Relaxed structures: Fm-3m Pd(111) on Fm-3m Al(111)

7 cells of Pd(111) on 7 of Al(111), with [3-2-1] along [2-31]; the film is strained by +2.1% and +2.1% in the plane and −1.8% along its normal. The learned potential PET-MAD placed the film on the substrate, for up to three pairs of terminations. DFT then relaxed up to 6 Å on each side of the interface, with the rest of the substrate held and the rest of the film rigid, and the same atoms of each slab alone.

The interface (Al42Pd42), relaxed in r2SCAN+rVV10:
84
Lattice="-1.4063 7.3076 0 -5.6254 -4.8717 0 0 0 38.4" pbc="T T F"
Al -5.627 -1.633 6.928
Al -2.814 -1.633 6.928
Al -4.221 0.803 6.928
Al -1.408 0.803 6.928
Al -5.627 3.239 6.928
Al -2.814 3.239 6.928
Al -1.408 5.675 6.928
Al -5.624 -3.252 9.247
Al -4.217 -0.816 9.247
Al -1.405 -0.816 9.247
Al -5.624 1.62 9.247
Al -2.811 1.62 9.247
Al -4.217 4.056 9.247
Al -1.405 4.056 9.247
Al -4.219 -2.436 11.543
Al -5.625 0 11.543
Al -2.813 0 11.543
Al 0 0 11.543
Al -4.219 2.436 11.543
Al -1.406 2.436 11.543
Al -2.813 4.872 11.543
Al -5.625 -1.624 13.84
Al -2.813 -1.624 13.84
Al -4.219 0.812 13.84
Al -1.406 0.812 13.84
Al -5.625 3.248 13.84
Al -2.813 3.248 13.84
Al -1.406 5.684 13.84
Al -4.209 -0.785 16.13
Al -1.392 -0.833 16.133
Al -5.627 1.624 16.14
Al -4.246 4.056 16.131
Al -5.635 -3.253 16.159
Al -2.818 1.634 16.164
Al -1.396 4.057 16.163
Al -4.319 -2.292 18.368
Al -2.638 0.003 18.381
Al -5.56 0.068 18.448
Al -7.015 2.369 18.445
Al -4.297 2.459 18.444
Al -2.893 4.719 18.382
Al -1.413 2.446 18.462
Pd -6.01 -1.212 20.409
Pd -0.901 0.969 20.406
Pd -5.639 1.658 20.387
Pd -2.973 2.775 20.408
Pd -3.749 -2.941 20.504
Pd -3.545 -0.104 20.499
Pd -2.602 5.6 20.492
Pd -4.867 -4.163 22.696
Pd -4.439 -1.391 22.737
Pd -1.856 -0.294 22.734
Pd -6.616 0.368 22.694
Pd -4.04 1.464 22.698
Pd -1.423 2.468 22.717
Pd -3.6 4.228 22.737
Pd -5.442 -2.641 24.93
Pd -2.826 -1.585 24.938
Pd -5.031 0.158 24.915
Pd -2.434 1.207 24.93
Pd -4.641 2.944 24.915
Pd -2.011 3.984 24.93
Pd -1.623 6.759 24.913
Pd -3.833 -2.861 27.117
Pd -6.043 -1.121 27.117
Pd -3.431 -0.077 27.117
Pd -0.819 0.967 27.117
Pd -5.641 1.663 27.117
Pd -3.029 2.707 27.117
Pd -2.627 5.49 27.117
Pd -4.837 -4.139 29.299
Pd -4.435 -1.355 29.299
Pd -1.823 -0.311 29.299
Pd -4.033 1.429 29.299
Pd -1.421 2.473 29.299
Pd -3.631 4.213 29.299
Pd -1.02 5.257 29.299
Pd -5.439 -2.629 31.507
Pd -2.827 -1.585 31.507
Pd -5.037 0.155 31.507
Pd -2.425 1.199 31.507
Pd -4.635 2.939 31.507
Pd -2.023 3.983 31.507
Pd -1.621 6.767 31.507

The strained slab of Fm-3m Pd(111) alone (Pd42), relaxed in r2SCAN+rVV10:
42
Lattice="-1.4063 7.3076 0 -5.6254 -4.8717 0 0 0 24" pbc="T T F"
Pd -3.827 -2.853 6.521
Pd -6.037 -1.113 6.521
Pd -3.426 -0.067 6.52
Pd -0.814 0.977 6.521
Pd -5.637 1.669 6.521
Pd -3.024 2.714 6.521
Pd -2.624 5.498 6.522
Pd -4.836 -4.135 8.73
Pd -4.433 -1.351 8.73
Pd -1.822 -0.308 8.729
Pd -4.033 1.432 8.73
Pd -1.421 2.476 8.732
Pd -3.63 4.215 8.731
Pd -1.018 5.261 8.732
Pd -5.438 -2.633 10.909
Pd -2.827 -1.587 10.909
Pd -5.036 0.149 10.91
Pd -2.426 1.195 10.909
Pd -4.635 2.935 10.909
Pd -2.023 3.98 10.909
Pd -1.621 6.764 10.909
Pd -3.83 -2.868 13.091
Pd -6.04 -1.128 13.091
Pd -3.428 -0.084 13.091
Pd -0.816 0.96 13.091
Pd -5.638 1.656 13.091
Pd -3.026 2.7 13.091
Pd -2.624 5.483 13.091
Pd -4.834 -4.146 15.272
Pd -4.432 -1.362 15.272
Pd -1.82 -0.318 15.272
Pd -4.03 1.422 15.272
Pd -1.418 2.466 15.272
Pd -3.628 4.206 15.272
Pd -1.016 5.25 15.272
Pd -5.436 -2.636 17.48
Pd -2.824 -1.592 17.48
Pd -5.034 0.148 17.48
Pd -2.422 1.192 17.48
Pd -4.632 2.932 17.48
Pd -2.02 3.976 17.48
Pd -1.618 6.76 17.48
